Relaxed structures: P-3m1 La2O2S(01-11) on F-43m AlP(110)

4 cells of La2O2S(01-11) on 6 of AlP(110), with [1-213] along [1-10]; the film is strained by +4.8% and −3.7% in the plane and −0.4% along its normal. The learned potential PET-MAD placed the film on the substrate, for up to three pairs of terminations. DFT then relaxed up to 6 Å on each side of the interface, with the rest of the substrate held and the rest of the film rigid, and the same atoms of each slab alone.

The interface (60 Al, 48 La, 48 O, 60 P and 24 S atoms), relaxed in r2SCAN+rVV10:
240
Lattice="-7.7267 0 0 -3.8633 -16.3908 0 0 0 50.4" pbc="T T F"
P -7.732 -15.168 6.969
P -3.868 -15.168 6.969
P -7.732 -9.705 6.969
P -3.868 -9.705 6.969
P -7.732 -4.241 6.969
P -3.868 -4.241 6.969
Al -9.663 -14.065 7.577
Al -5.799 -14.065 7.577
Al -9.663 -8.601 7.577
Al -5.799 -8.601 7.577
Al -5.799 -3.137 7.577
Al -1.936 -3.137 7.577
Al -7.728 -16.388 8.991
Al -3.864 -16.388 8.991
Al -7.728 -10.924 8.991
Al -3.864 -10.924 8.991
Al -7.728 -5.461 8.991
Al -3.864 -5.461 8.991
P -9.66 -12.292 9.086
P -5.797 -12.292 9.086
P -5.797 -6.829 9.086
P -1.934 -6.829 9.086
P -5.797 -1.365 9.086
P -1.934 -1.365 9.086
P -7.727 -15.049 10.984
P -3.863 -15.049 10.984
Al -9.657 -13.674 11.023
Al -5.794 -13.674 11.023
P -7.727 -9.585 10.984
P -3.863 -9.585 10.984
Al -9.657 -8.21 11.023
Al -5.794 -8.21 11.023
P -7.727 -4.122 10.984
P -3.863 -4.122 10.984
Al -5.794 -2.747 11.023
Al -1.93 -2.747 11.023
P -9.658 -12.293 12.931
P -5.795 -12.293 12.931
Al -7.727 -10.927 12.931
Al -3.863 -10.927 12.931
P -5.795 -6.83 12.931
P -1.932 -6.83 12.931
Al -7.727 -5.464 12.931
Al -3.863 -5.464 12.931
P -5.795 -1.366 12.931
P -1.932 -1.366 12.931
Al -3.863 0 12.931
Al 0 0 12.931
P -7.727 -15.025 14.863
P -3.863 -15.025 14.863
Al -9.658 -13.659 14.863
Al -5.795 -13.659 14.863
P -7.727 -9.561 14.863
P -3.863 -9.561 14.863
Al -5.795 -8.195 14.863
Al -1.932 -8.195 14.863
P -7.727 -4.098 14.863
P -3.863 -4.098 14.863
Al -5.795 -2.732 14.863
Al -1.932 -2.732 14.863
P -9.658 -12.293 16.794
P -5.795 -12.293 16.794
Al -7.727 -10.927 16.794
Al -3.863 -10.927 16.794
P -5.795 -6.83 16.794
P -1.932 -6.83 16.794
Al -7.727 -5.464 16.794
Al -3.863 -5.464 16.794
P -5.795 -1.366 16.794
P -1.932 -1.366 16.794
Al -3.863 0 16.794
Al 0 0 16.794
P -7.727 -15.025 18.726
P -3.863 -15.025 18.726
Al -9.658 -13.659 18.726
Al -5.795 -13.659 18.726
P -7.727 -9.561 18.726
P -3.863 -9.561 18.726
Al -5.795 -8.195 18.726
Al -1.932 -8.195 18.726
P -7.727 -4.098 18.726
P -3.863 -4.098 18.726
Al -5.795 -2.732 18.726
Al -1.932 -2.732 18.726
P -9.676 -12.254 20.591
Al -7.724 -5.476 20.637
Al -3.842 -5.486 20.618
P -5.802 -1.35 20.61
Al -3.847 -0.028 20.622
Al -3.885 -16.387 20.672
P -5.779 -12.271 20.663
Al -7.728 -10.928 20.664
Al -3.873 -10.884 20.735
P -5.783 -6.872 20.712
P -1.932 -6.886 20.721
P -1.931 -1.383 20.65
Al -9.656 -13.759 22.386
P -7.676 -15.008 22.473
P -3.795 -4.026 22.509
P -7.727 -3.947 22.496
P -3.864 -15.057 22.618
Al -5.782 -13.642 22.597
P -7.775 -9.611 22.647
Al -5.718 -2.664 22.556
Al -5.838 -8.273 22.682
Al -1.995 -8.282 22.69
Al -1.906 -2.554 22.709
P -3.917 -9.676 22.863
Al -3.995 -5.807 23.916
Al -7.787 -5.721 23.908
P -9.687 -12.594 24.325
P -5.556 -1.393 24.447
Al -7.616 -16.201 24.477
Al -7.901 -11.134 24.473
Al -7.47 -0.118 24.527
Al -3.942 -11.514 24.642
P -5.934 -6.863 24.597
P -5.996 -12.564 24.674
P -1.993 -6.822 24.654
P -1.817 -1.25 24.668
O -8.151 -10.425 26.048
O -7.67 -15.391 26.084
S -10.848 -15.942 26.867
La -9.058 -13.581 27.031
S -3.681 -11.747 27.115
O -2.894 -3.093 27.156
La -4.295 -1.399 27.185
La -5.671 -14.734 27.316
La -9.883 -9.182 27.257
S -5.934 -3.949 27.325
S -4.85 -8.033 27.409
La -3.269 -5.354 27.398
La -6.353 -10.536 27.507
La -0.779 -2.441 27.5
La -7.424 -6.504 27.714
O -7.062 -12.948 28.083
O -1.893 -7.098 28.095
O -2.269 -0.457 28.196
O -1.089 -4.616 28.323
O -7.781 -8.986 28.358
O -9.519 -13.673 29.385
O -4.768 -1.275 29.523
O -2.68 -9.618 29.596
O -3.75 -5.379 29.67
La -3.236 -11.847 30.235
La -4.128 -7.762 30.246
La -10.066 -15.921 30.255
S -4.903 -14.481 30.291
La -5.218 -3.62 30.267
S -5.817 -10.489 30.422
S -7.814 -2.136 30.384
La -7.475 -13.079 30.537
S -6.776 -6.326 30.462
La -8.389 -8.974 30.615
La -1.653 -4.871 30.608
La -2.674 -0.742 30.562
O -8.032 -15.35 31.302
O -8.937 -11.372 31.321
O -3.177 -3.025 31.322
O -2.158 -7.191 31.38
O -10.483 -16.099 32.629
O -3.722 -12.001 32.629
O -4.688 -7.903 32.629
O -5.653 -3.806 32.629
La -4.251 -14.314 33.362
La -5.217 -10.217 33.362
La -6.182 -6.119 33.362
La -7.148 -2.021 33.362
S -6.839 -12.885 33.529
S -7.805 -8.787 33.529
S -8.77 -4.689 33.529
S -2.01 -0.592 33.529
La -8.46 -15.56 33.699
La -9.425 -11.462 33.699
La -2.665 -7.365 33.699
La -3.631 -3.267 33.699
O -9.954 -13.78 34.434
O -3.194 -9.682 34.434
O -4.159 -5.584 34.434
O -5.125 -1.487 34.434
O -4.711 -14.466 35.743
O -5.677 -10.368 35.743
O -6.643 -6.271 35.743
O -7.609 -2.173 35.743
La -6.206 -12.682 36.476
La -7.172 -8.584 36.476
La -8.138 -4.487 36.476
La -1.377 -0.389 36.476
S -7.828 -15.35 36.643
S -8.794 -11.252 36.643
S -2.033 -7.155 36.643
S -2.999 -3.057 36.643
La -10.415 -13.928 36.813
La -3.654 -9.83 36.813
La -4.62 -5.732 36.813
La -5.586 -1.635 36.813
O -10.944 -16.245 37.548
O -4.183 -12.147 37.548
O -5.149 -8.05 37.548
O -6.115 -3.952 37.548
O -6.666 -12.834 38.857
O -7.632 -8.736 38.857
O -8.598 -4.638 38.857
O -1.837 -0.541 38.857
La -7.186 -15.152 39.542
La -8.152 -11.055 39.542
La -9.118 -6.957 39.542
La -2.357 -2.859 39.542
S -9.783 -13.721 39.717
S -3.023 -9.623 39.717
S -3.988 -5.525 39.717
S -4.954 -1.428 39.717
La -11.402 -16.385 39.943
La -4.641 -12.287 39.943
La -5.607 -8.189 39.943
La -6.573 -4.092 39.943
O -5.163 -14.604 40.653
O -6.129 -10.506 40.653
O -7.095 -6.408 40.653
O -8.06 -2.311 40.653
O -7.674 -15.329 41.836
O -8.64 -11.231 41.836
O -1.879 -7.133 41.836
O -2.845 -3.036 41.836
La -9.13 -13.525 42.557
La -2.369 -9.427 42.557
La -3.335 -5.329 42.557
La -4.301 -1.232 42.557
S -10.715 -16.178 42.964
La -5.671 -14.794 42.986
S -3.955 -12.081 42.964
La -6.637 -10.697 42.986
S -4.92 -7.983 42.964
La -7.603 -6.599 42.986
S -5.886 -3.885 42.964
La -0.842 -2.501 42.986
O -7.151 -13.01 43.477
O -8.117 -8.913 43.477
O -1.356 -4.815 43.477
O -2.322 -0.717 43.477

The strained slab of P-3m1 La2O2S(01-11) alone (48 La, 48 O and 24 S atoms), relaxed in r2SCAN+rVV10:
120
Lattice="-7.7267 0 0 -3.8633 -16.3908 0 0 0 30.24" pbc="T T F"
O -7.463 -15.208 6.699
O -8.428 -11.111 6.699
O -1.668 -7.013 6.7
O -2.634 -2.915 6.699
S -10.652 -16.132 7.234
La -8.944 -13.425 7.202
S -3.89 -12.034 7.234
La -9.91 -9.327 7.202
S -4.856 -7.937 7.234
La -3.15 -5.229 7.202
S -5.822 -3.839 7.234
La -4.115 -1.131 7.202
La -5.475 -14.687 7.62
La -6.441 -10.59 7.62
La -7.407 -6.492 7.62
La -0.646 -2.394 7.62
O -6.932 -12.886 8.347
O -7.899 -8.789 8.347
O -1.137 -4.691 8.347
O -2.104 -0.593 8.347
O -9.467 -13.615 9.528
O -2.706 -9.518 9.528
O -3.672 -5.42 9.528
O -4.638 -1.322 9.528
La -9.987 -15.933 10.247
La -3.227 -11.836 10.247
La -4.192 -7.738 10.247
La -5.158 -3.64 10.247
S -4.847 -14.5 10.473
S -5.813 -10.402 10.473
S -6.779 -6.304 10.473
S -7.745 -2.207 10.473
La -7.438 -13.062 10.649
La -8.404 -8.965 10.649
La -1.643 -4.867 10.649
La -2.609 -0.769 10.649
O -7.969 -15.377 11.348
O -8.935 -11.279 11.348
O -2.174 -7.181 11.348
O -3.14 -3.084 11.349
O -10.435 -16.09 12.662
O -3.674 -11.992 12.662
O -4.64 -7.895 12.662
O -5.606 -3.797 12.662
La -4.203 -14.306 13.394
La -5.169 -10.208 13.394
La -6.135 -6.111 13.394
La -7.101 -2.013 13.394
S -6.791 -12.876 13.562
S -7.757 -8.779 13.562
S -8.723 -4.681 13.562
S -1.962 -0.583 13.562
La -8.412 -15.552 13.731
La -9.378 -11.454 13.731
La -2.617 -7.356 13.731
La -3.583 -3.259 13.731
O -9.907 -13.771 14.466
O -3.146 -9.674 14.466
O -4.112 -5.576 14.466
O -5.078 -1.478 14.466
O -4.663 -14.458 15.776
O -5.629 -10.36 15.776
O -6.595 -6.262 15.776
O -7.561 -2.165 15.776
La -6.158 -12.674 16.508
La -7.124 -8.576 16.508
La -8.09 -4.478 16.508
La -1.329 -0.381 16.508
S -7.781 -15.342 16.676
S -8.746 -11.244 16.676
S -1.986 -7.146 16.676
S -2.951 -3.049 16.676
La -10.367 -13.919 16.845
La -3.606 -9.822 16.845
La -4.572 -5.724 16.845
La -5.538 -1.626 16.845
O -10.896 -16.237 17.58
O -4.135 -12.139 17.58
O -5.101 -8.041 17.58
O -6.067 -3.943 17.58
O -6.619 -12.825 18.89
O -7.585 -8.728 18.89
O -8.55 -4.63 18.89
O -1.79 -0.532 18.89
La -7.139 -15.144 19.574
La -8.104 -11.046 19.574
La -9.07 -6.949 19.574
La -2.309 -2.851 19.574
S -9.736 -13.712 19.75
S -2.975 -9.614 19.75
S -3.941 -5.517 19.75
S -4.907 -1.419 19.75
La -11.354 -16.376 19.976
La -4.593 -12.279 19.976
La -5.559 -8.181 19.976
La -6.525 -4.083 19.976
O -5.115 -14.595 20.686
O -6.081 -10.498 20.686
O -7.047 -6.4 20.686
O -8.013 -2.302 20.686
O -7.626 -15.32 21.869
O -8.592 -11.223 21.869
O -1.831 -7.125 21.869
O -2.797 -3.027 21.869
La -9.082 -13.516 22.589
La -2.321 -9.418 22.589
La -3.287 -5.321 22.589
La -4.253 -1.223 22.589
S -10.668 -16.17 22.996
La -5.624 -14.786 23.018
S -3.907 -12.072 22.996
La -6.59 -10.688 23.018
S -4.873 -7.975 22.996
La -7.555 -6.59 23.018
S -5.839 -3.877 22.996
La -0.795 -2.493 23.018
O -7.103 -13.002 23.509
O -8.069 -8.904 23.509
O -1.308 -4.806 23.509
O -2.274 -0.709 23.509
